Relaxed structures from a DFT study of HCOOH adsorbed on amorphous HfO2 with 6.7 OH per nm²

They can include metastable forms and reference structures, such as a clean host or a free molecule. Learned potentials proposed many of the starting structures, and made any amorphous part.

A slab (CH16Hf28O65), relaxed in r2SCAN+rVV10 with the first 49 atoms held:
110
Lattice="11.0452 0 0 -0.3012 10.8186 0 0 0 30" pbc="T T F"
H 3.936 6.808 5
O 4.146 7.473 5.655
H 0.503 1.544 6.021
H 2.618 3.776 6.006
O 1.034 0.885 6.479
O 1.971 3.436 6.627
H 6.892 8.544 6.691
O 1.544 9.102 6.869
O 9.528 8.735 7.066
Hf 3.057 7.979 7.209
H 4.377 10.627 7.22
O 2.018 6.307 7.3
O 4.565 9.685 7.311
O 6.901 8.257 7.61
Hf -0.088 9.996 7.559
O 10.165 4.413 7.75
Hf 2.333 1.742 7.914
O 4.261 1.958 7.916
Hf 1.026 4.792 7.981
H 6.879 6.044 7.958
O 9.872 0.572 8.287
O 6.962 5.309 8.578
O 7.571 2.533 8.751
Hf 8.725 8.243 8.782
O 1.72 0.124 8.932
Hf 5.617 9.168 9.042
O 1.548 3.061 9.13
Hf 8.717 4.309 9.109
O 3.958 7.954 9.117
Hf 5.618 2.347 9.356
O 9.403 6.454 9.389
O 10.53 9.066 9.431
O 5.564 0.263 9.567
Hf 8.797 1.012 9.78
O 7.66 9.826 9.836
O 0.983 5.385 9.872
O 5.046 4.194 9.951
O 6.887 7.56 9.973
O 9.74 2.813 10.215
Hf 6.206 5.764 10.69
O 1.466 8.172 10.661
Hf 0.733 10.249 10.7
Hf -0.152 6.857 10.828
Hf 0.517 3.438 10.92
O 7.726 4.499 10.956
O 4.279 2.079 11.061
O 6.846 1.814 11.203
Hf 3.387 7.977 11.179
O 5.192 9.052 11.168
O 9.952 0.154 11.259
O 0.978 1.477 11.333
O 4.175 6.112 11.333
O 2.781 10.164 11.54
Hf 5.182 0.304 11.645
O 10.297 5.038 11.591
Hf 4.026 3.997 11.772
O 9.402 8.084 11.79
Hf 7.379 8.726 11.76
O 2.084 3.872 12.163
O 6.736 6.907 12.478
O 6.678 10.462 12.549
Hf 7.475 3.11 12.622
O 5.776 4.245 12.608
O 0.431 9.901 12.723
O 0.382 6.868 12.922
Hf 10.779 1.067 12.958
O -0.087 3.149 13.209
O 3.007 8.107 13.245
O 8.853 1.694 13.255
O 4.377 0.178 13.501
Hf 10.218 5.14 13.575
Hf 10.161 8.559 13.739
Hf 2.233 10.077 13.742
O 8.278 4.686 13.804
H 5.805 4.859 13.918
O 7.983 8.791 13.854
O 3.203 5.208 14.013
O 1.534 1.223 14.069
O 6.531 1.857 14.081
Hf 1.853 3.314 14.158
Hf 7.913 0.157 14.251
O 3.876 2.855 14.272
Hf 7.414 6.692 14.374
Hf 1.927 6.794 14.379
O 9.69 10.513 14.464
O 9.454 6.821 14.623
O 0.74 5.032 14.817
O 5.888 5.302 14.84
O 0.975 8.61 14.859
Hf 4.899 1.308 15.076
O 6.059 10.578 15.61
H 10.468 0.229 15.704
O 3.054 10.691 15.692
Hf 4.19 4.672 15.791
H 5.957 9.634 15.838
O 6.6 7.656 15.928
O 8.491 1.361 16.187
O 2.37 3.567 16.241
O 2.95 6.456 16.168
H 2.424 10.778 16.412
H 6.035 7.142 16.526
O 10.619 0.77 16.605
O 5.088 2.817 16.578
H 1.706 4.126 16.658
C 9.528 1.41 16.852
H 3.153 6.907 16.991
H 5.853 2.874 17.155
O 4.899 5.548 17.476
H 9.58 2.043 17.747
H 5.529 5.149 18.078

A slab (CH16Hf28O65), relaxed in r2SCAN+rVV10 with the first 49 atoms held:
110
Lattice="11.0452 0 0 -0.3012 10.8186 0 0 0 30" pbc="T T F"
H 3.936 6.808 5
O 4.146 7.473 5.655
H 0.503 1.544 6.021
H 2.618 3.776 6.006
O 1.034 0.885 6.479
O 1.971 3.436 6.627
H 6.892 8.544 6.691
O 1.544 9.102 6.869
O 9.528 8.735 7.066
Hf 3.057 7.979 7.209
H 4.377 10.627 7.22
O 2.018 6.307 7.3
O 4.565 9.685 7.311
O 6.901 8.257 7.61
Hf -0.088 9.996 7.559
O 10.165 4.413 7.75
Hf 2.333 1.742 7.914
O 4.261 1.958 7.916
Hf 1.026 4.792 7.981
H 6.879 6.044 7.958
O 9.872 0.572 8.287
O 6.962 5.309 8.578
O 7.571 2.533 8.751
Hf 8.725 8.243 8.782
O 1.72 0.124 8.932
Hf 5.617 9.168 9.042
O 1.548 3.061 9.13
Hf 8.717 4.309 9.109
O 3.958 7.954 9.117
Hf 5.618 2.347 9.356
O 9.403 6.454 9.389
O 10.53 9.066 9.431
O 5.564 0.263 9.567
Hf 8.797 1.012 9.78
O 7.66 9.826 9.836
O 0.983 5.385 9.872
O 5.046 4.194 9.951
O 6.887 7.56 9.973
O 9.74 2.813 10.215
Hf 6.206 5.764 10.69
O 1.466 8.172 10.661
Hf 0.733 10.249 10.7
Hf -0.152 6.857 10.828
Hf 0.517 3.438 10.92
O 7.726 4.499 10.956
O 4.279 2.079 11.061
O 6.846 1.814 11.203
Hf 3.387 7.977 11.179
O 5.192 9.052 11.168
O 9.952 0.154 11.259
O 0.977 1.477 11.333
O 4.175 6.112 11.333
O 2.782 10.164 11.54
Hf 5.182 0.305 11.645
O 10.297 5.038 11.591
Hf 4.025 3.998 11.77
O 9.402 8.084 11.789
Hf 7.379 8.726 11.761
O 2.084 3.869 12.164
O 6.735 6.907 12.478
O 6.678 10.462 12.549
Hf 7.473 3.109 12.624
O 5.774 4.242 12.609
O 0.431 9.901 12.723
O 0.382 6.868 12.922
Hf 10.78 1.066 12.958
O -0.086 3.149 13.211
O 3.008 8.107 13.245
O 8.853 1.694 13.255
O 4.376 0.181 13.501
Hf 10.218 5.14 13.575
Hf 10.161 8.559 13.739
Hf 2.233 10.078 13.742
O 8.277 4.686 13.804
H 5.803 4.857 13.921
O 7.983 8.79 13.854
O 3.201 5.204 14.014
O 1.535 1.222 14.068
O 6.532 1.856 14.083
Hf 1.853 3.315 14.161
Hf 7.914 0.156 14.251
O 3.876 2.854 14.287
Hf 7.412 6.691 14.374
Hf 1.928 6.794 14.379
O 9.69 10.512 14.462
O 9.453 6.82 14.623
O 0.739 5.034 14.818
O 5.886 5.3 14.842
O 0.975 8.609 14.859
Hf 4.901 1.304 15.081
O 6.061 10.574 15.611
H 10.474 0.232 15.705
O 3.056 10.687 15.692
Hf 4.188 4.667 15.794
H 5.962 9.628 15.837
O 6.595 7.656 15.926
O 8.494 1.357 16.189
O 2.361 3.573 16.245
O 2.953 6.456 16.167
H 2.426 10.771 16.414
H 6.029 7.141 16.521
O 10.624 0.771 16.604
O 5.082 2.811 16.585
H 1.697 4.139 16.654
C 9.531 1.407 16.854
H 3.158 6.908 16.989
H 5.82 2.863 17.196
O 4.901 5.543 17.478
H 9.582 2.036 17.751
H 5.545 5.155 18.072

A slab (CH16Hf28O65), relaxed in r2SCAN+rVV10 with the first 49 atoms held:
110
Lattice="11.0452 0 0 -0.3012 10.8186 0 0 0 30" pbc="T T F"
H 3.936 6.808 5
O 4.146 7.473 5.655
H 0.503 1.544 6.021
H 2.618 3.776 6.006
O 1.034 0.885 6.479
O 1.971 3.436 6.627
H 6.892 8.544 6.691
O 1.544 9.102 6.869
O 9.528 8.735 7.066
Hf 3.057 7.979 7.209
H 4.377 10.627 7.22
O 2.018 6.307 7.3
O 4.565 9.685 7.311
O 6.901 8.257 7.61
Hf -0.088 9.996 7.559
O 10.165 4.413 7.75
Hf 2.333 1.742 7.914
O 4.261 1.958 7.916
Hf 1.026 4.792 7.981
H 6.879 6.044 7.958
O 9.872 0.572 8.287
O 6.962 5.309 8.578
O 7.571 2.533 8.751
Hf 8.725 8.243 8.782
O 1.72 0.124 8.932
Hf 5.617 9.168 9.042
O 1.548 3.061 9.13
Hf 8.717 4.309 9.109
O 3.958 7.954 9.117
Hf 5.618 2.347 9.356
O 9.403 6.454 9.389
O 10.53 9.066 9.431
O 5.564 0.263 9.567
Hf 8.797 1.012 9.78
O 7.66 9.826 9.836
O 0.983 5.385 9.872
O 5.046 4.194 9.951
O 6.887 7.56 9.973
O 9.74 2.813 10.215
Hf 6.206 5.764 10.69
O 1.466 8.172 10.661
Hf 0.733 10.249 10.7
Hf -0.152 6.857 10.828
Hf 0.517 3.438 10.92
O 7.726 4.499 10.956
O 4.279 2.079 11.061
O 6.846 1.814 11.203
Hf 3.387 7.977 11.179
O 5.192 9.052 11.168
O 9.981 0.159 11.235
O 0.991 1.486 11.338
O 4.179 6.115 11.331
O 2.796 10.167 11.541
Hf 5.176 0.297 11.641
O 10.286 5.04 11.6
Hf 4.032 3.996 11.782
O 9.402 8.1 11.798
Hf 7.378 8.726 11.765
O 2.085 3.893 12.157
O 6.757 6.892 12.482
O 6.686 10.471 12.547
Hf 7.477 3.109 12.579
O 5.792 4.278 12.596
O 0.451 9.898 12.721
O 0.39 6.869 12.919
Hf 10.783 1.06 12.972
O 8.854 1.716 13.187
O -0.075 3.154 13.226
O 3.019 8.115 13.246
O 4.392 0.178 13.507
Hf 10.237 5.149 13.584
Hf 10.154 8.594 13.747
Hf 2.239 10.085 13.748
O 8.307 4.588 13.918
H 5.823 4.882 13.902
O 7.943 8.774 13.87
O 3.21 5.226 14.004
O 1.564 1.232 14.064
O 6.543 1.908 14.083
Hf 1.862 3.314 14.145
Hf 7.943 0.188 14.236
O 3.905 2.881 14.232
Hf 7.398 6.747 14.4
Hf 1.93 6.811 14.373
O 9.652 10.515 14.355
O 9.436 6.819 14.606
O 0.75 5.045 14.813
O 5.9 5.312 14.834
O 0.982 8.615 14.861
Hf 4.913 1.322 15.059
H 8.23 3.852 15.293
O 6.09 10.628 15.618
O 3.079 10.692 15.696
Hf 4.189 4.68 15.768
O 6.553 7.697 15.94
H 5.984 9.685 15.852
O 8.57 1.447 16.06
O 2.36 3.581 16.229
O 2.951 6.444 16.175
O 8.313 3.685 16.311
H 2.455 10.755 16.424
H 5.974 7.174 16.516
O 5.028 2.796 16.593
H 1.689 4.166 16.602
C 8.511 2.473 16.721
H 3.16 6.91 16.988
H 5.09 2.769 17.549
O 4.937 5.518 17.459
H 8.647 2.432 17.81
H 5.75 5.184 17.846

A slab (CH16Hf28O65), relaxed in r2SCAN+rVV10 with the first 49 atoms held:
110
Lattice="11.0452 0 0 -0.3012 10.8186 0 0 0 30" pbc="T T F"
H 3.936 6.808 5
O 4.146 7.473 5.655
H 0.503 1.544 6.021
H 2.618 3.776 6.006
O 1.034 0.885 6.479
O 1.971 3.436 6.627
H 6.892 8.544 6.691
O 1.544 9.102 6.869
O 9.528 8.735 7.066
Hf 3.057 7.979 7.209
H 4.377 10.627 7.22
O 2.018 6.307 7.3
O 4.565 9.685 7.311
O 6.901 8.257 7.61
Hf -0.088 9.996 7.559
O 10.165 4.413 7.75
Hf 2.333 1.742 7.914
O 4.261 1.958 7.916
Hf 1.026 4.792 7.981
H 6.879 6.044 7.958
O 9.872 0.572 8.287
O 6.962 5.309 8.578
O 7.571 2.533 8.751
Hf 8.725 8.243 8.782
O 1.72 0.124 8.932
Hf 5.617 9.168 9.042
O 1.548 3.061 9.13
Hf 8.717 4.309 9.109
O 3.958 7.954 9.117
Hf 5.618 2.347 9.356
O 9.403 6.454 9.389
O 10.53 9.066 9.431
O 5.564 0.263 9.567
Hf 8.797 1.012 9.78
O 7.66 9.826 9.836
O 0.983 5.385 9.872
O 5.046 4.194 9.951
O 6.887 7.56 9.973
O 9.74 2.813 10.215
Hf 6.206 5.764 10.69
O 1.466 8.172 10.661
Hf 0.733 10.249 10.7
Hf -0.152 6.857 10.828
Hf 0.517 3.438 10.92
O 7.726 4.499 10.956
O 4.279 2.079 11.061
O 6.846 1.814 11.203
Hf 3.387 7.977 11.179
O 5.192 9.052 11.168
O 9.963 0.16 11.262
O 0.983 1.475 11.341
O 4.171 6.114 11.334
O 2.802 10.175 11.542
Hf 5.164 0.308 11.628
O 10.302 5.038 11.598
Hf 7.37 8.698 11.743
Hf 4.027 3.998 11.77
O 9.397 8.091 11.777
O 2.088 3.875 12.167
O 6.729 6.884 12.467
O 6.679 10.457 12.501
Hf 7.473 3.122 12.625
O 5.767 4.24 12.622
O 0.461 9.888 12.737
O 0.382 6.886 12.918
Hf 10.793 1.058 12.992
O -0.069 3.146 13.233
O 3.001 8.128 13.24
O 8.861 1.72 13.253
O 4.395 0.265 13.49
Hf 10.225 5.147 13.582
Hf 10.126 8.588 13.724
Hf 2.282 10.122 13.741
O 8.278 4.694 13.807
O 7.943 8.758 13.823
H 5.773 4.875 13.952
O 3.216 5.195 14.018
Hf 7.914 0.132 14.148
O 1.582 1.215 14.07
O 6.575 1.863 14.12
Hf 1.876 3.315 14.174
O 3.891 2.849 14.32
Hf 1.961 6.758 14.342
Hf 7.417 6.685 14.377
O 9.63 10.511 14.387
O 9.457 6.835 14.61
O 0.753 5.048 14.807
O 5.866 5.33 14.862
O 0.975 8.61 14.919
Hf 4.936 1.325 15.125
O 3.199 10.597 15.674
O 6.246 10.686 15.705
Hf 4.184 4.697 15.854
O 6.669 7.668 15.952
H 6.159 9.76 16.004
O 2.959 6.523 16.147
H 0.759 8.866 16.244
O 2.347 3.618 16.253
H 3.041 10.069 16.475
O 5.064 2.831 16.598
H 6.162 7.149 16.59
H 1.667 4.171 16.652
H 2.996 7.209 16.837
O 0.484 9.037 17.293
H 5.493 2.967 17.447
O 4.926 5.332 17.591
O 2.658 8.751 17.792
C 1.48 8.955 18.1
H 4.625 6.029 18.174
H 1.194 9.094 19.154

A slab (CH16Hf28O65), relaxed in r2SCAN+rVV10 with the first 49 atoms held:
110
Lattice="11.0452 0 0 -0.3012 10.8186 0 0 0 30" pbc="T T F"
H 3.936 6.808 5
O 4.146 7.473 5.655
H 0.503 1.544 6.021
H 2.618 3.776 6.006
O 1.034 0.885 6.479
O 1.971 3.436 6.627
H 6.892 8.544 6.691
O 1.544 9.102 6.869
O 9.528 8.735 7.066
Hf 3.057 7.979 7.209
H 4.377 10.627 7.22
O 2.018 6.307 7.3
O 4.565 9.685 7.311
O 6.901 8.257 7.61
Hf -0.088 9.996 7.559
O 10.165 4.413 7.75
Hf 2.333 1.742 7.914
O 4.261 1.958 7.916
Hf 1.026 4.792 7.981
H 6.879 6.044 7.958
O 9.872 0.572 8.287
O 6.962 5.309 8.578
O 7.571 2.533 8.751
Hf 8.725 8.243 8.782
O 1.72 0.124 8.932
Hf 5.617 9.168 9.042
O 1.548 3.061 9.13
Hf 8.717 4.309 9.109
O 3.958 7.954 9.117
Hf 5.618 2.347 9.356
O 9.403 6.454 9.389
O 10.53 9.066 9.431
O 5.564 0.263 9.567
Hf 8.797 1.012 9.78
O 7.66 9.826 9.836
O 0.983 5.385 9.872
O 5.046 4.194 9.951
O 6.887 7.56 9.973
O 9.74 2.813 10.215
Hf 6.206 5.764 10.69
O 1.466 8.172 10.661
Hf 0.733 10.249 10.7
Hf -0.152 6.857 10.828
Hf 0.517 3.438 10.92
O 7.726 4.499 10.956
O 4.279 2.079 11.061
O 6.846 1.814 11.203
Hf 3.387 7.977 11.179
O 5.192 9.052 11.168
O 9.996 0.165 11.206
O 1.014 1.479 11.323
O 4.164 6.115 11.337
O 2.807 10.171 11.534
Hf 5.237 0.312 11.63
O 10.301 5.051 11.591
Hf 4.024 3.989 11.751
O 9.381 8.079 11.814
Hf 7.373 8.696 11.774
O 2.087 3.877 12.17
O 6.707 6.872 12.475
Hf 7.474 3.105 12.644
O 5.751 4.211 12.625
O 6.701 10.448 12.556
O 0.478 9.842 12.737
Hf 10.757 1.068 12.927
O 0.396 6.887 12.961
O -0.085 3.147 13.186
O 8.837 1.72 13.271
O 2.975 8.135 13.258
O 4.374 0.303 13.455
Hf 10.209 5.133 13.57
Hf 2.291 10.16 13.653
O 8.267 4.654 13.798
Hf 10.062 8.572 13.825
H 5.775 4.802 13.948
O 7.908 8.715 13.878
O 3.241 5.186 13.993
O 1.531 1.219 14.063
O 6.587 1.872 14.192
Hf 1.845 3.282 14.152
O 9.63 10.521 14.166
Hf 7.921 0.12 14.291
Hf 1.996 6.689 14.313
O 3.87 2.861 14.354
Hf 7.382 6.652 14.385
O 9.411 6.754 14.589
O 0.753 5.014 14.792
O 5.865 5.239 14.872
O 1.036 8.601 14.976
Hf 4.922 1.303 15.115
O 5.917 10.511 15.518
O 3.027 10.709 15.673
Hf 4.173 4.615 15.829
H 0.747 8.775 15.882
H 5.92 9.598 15.86
O 6.573 7.593 15.96
O 2.307 3.571 16.247
O 2.933 6.425 16.158
O 9.809 8.884 16.156
H 2.632 0.177 16.271
O 8.341 10.589 16.368
H 6.008 7.073 16.55
H 1.635 4.148 16.627
O 5.005 2.764 16.66
C 9.19 9.767 16.798
H 3.172 6.893 16.962
H 5.512 2.785 17.474
O 4.863 5.484 17.519
H 9.411 9.828 17.878
H 5.567 5.166 18.086
